Relaxed point defects in HfTi2N3 (P63/mmc)

Each is one defect in a periodic cell, named by the atoms that it adds and removes. Nearby atoms may have rearranged, and its site needn't be the most stable one. Unless it was free, the lattice is the bulk crystal's, which may come from another functional.

One interstitial H atom (HHf8N24Ti16, net moment 1.2 μB), relaxed in r2SCAN with the lattice free:
49
Lattice="3.0512 5.2848 0 3.0512 -5.2848 0 0 0 -15.2569" pbc="T T T"
Ti 3.051 -1.767 -14.061
Ti 1.528 0.877 -14.098
Ti 4.579 0.879 -14.061
Ti 3.055 3.518 -14.061
N 3.043 -3.521 -12.873
N 1.528 -0.897 -12.873
N 4.579 -0.885 -12.859
N 3.064 1.763 -12.873
Hf 1.528 -2.647 -11.445
Hf 4.579 -2.628 -11.445
Hf 3.07 -0.014 -11.445
Hf 6.088 -0.014 -11.445
H 1.528 0.877 -11.445
N 3.043 -3.521 -10.016
N 1.528 -0.897 -10.016
N 4.579 -0.885 -10.031
N 3.064 1.763 -10.016
Ti 3.051 -1.767 -8.828
Ti 1.528 0.877 -8.791
Ti 4.579 0.879 -8.828
Ti 3.055 3.518 -8.828
N 1.528 -2.647 -7.622
N 3.055 -0.005 -7.617
N 1.528 2.64 -7.617
N 3.052 5.28 -7.617
Ti 3.055 -3.528 -6.403
Ti 1.528 -0.883 -6.403
Ti 4.579 -0.885 -6.423
Ti 3.052 1.756 -6.403
N 3.054 -1.765 -5.216
N 1.528 0.877 -5.217
N 4.579 0.876 -5.216
N 3.053 3.519 -5.216
Hf 1.528 -2.647 -3.816
Hf 3.054 -0.005 -3.816
Hf 1.528 2.639 -3.816
Hf 3.053 5.28 -3.816
N 3.054 -1.765 -2.417
N 1.528 0.877 -2.415
N 4.579 0.876 -2.417
N 3.053 3.519 -2.417
Ti 3.055 -3.528 -1.23
Ti 1.528 -0.883 -1.23
Ti 4.579 -0.885 -1.21
Ti 3.052 1.756 -1.23
N 1.528 -2.647 -0.011
N 3.055 -0.005 -0.016
N 1.528 2.64 -0.016
N 3.052 5.28 -0.016
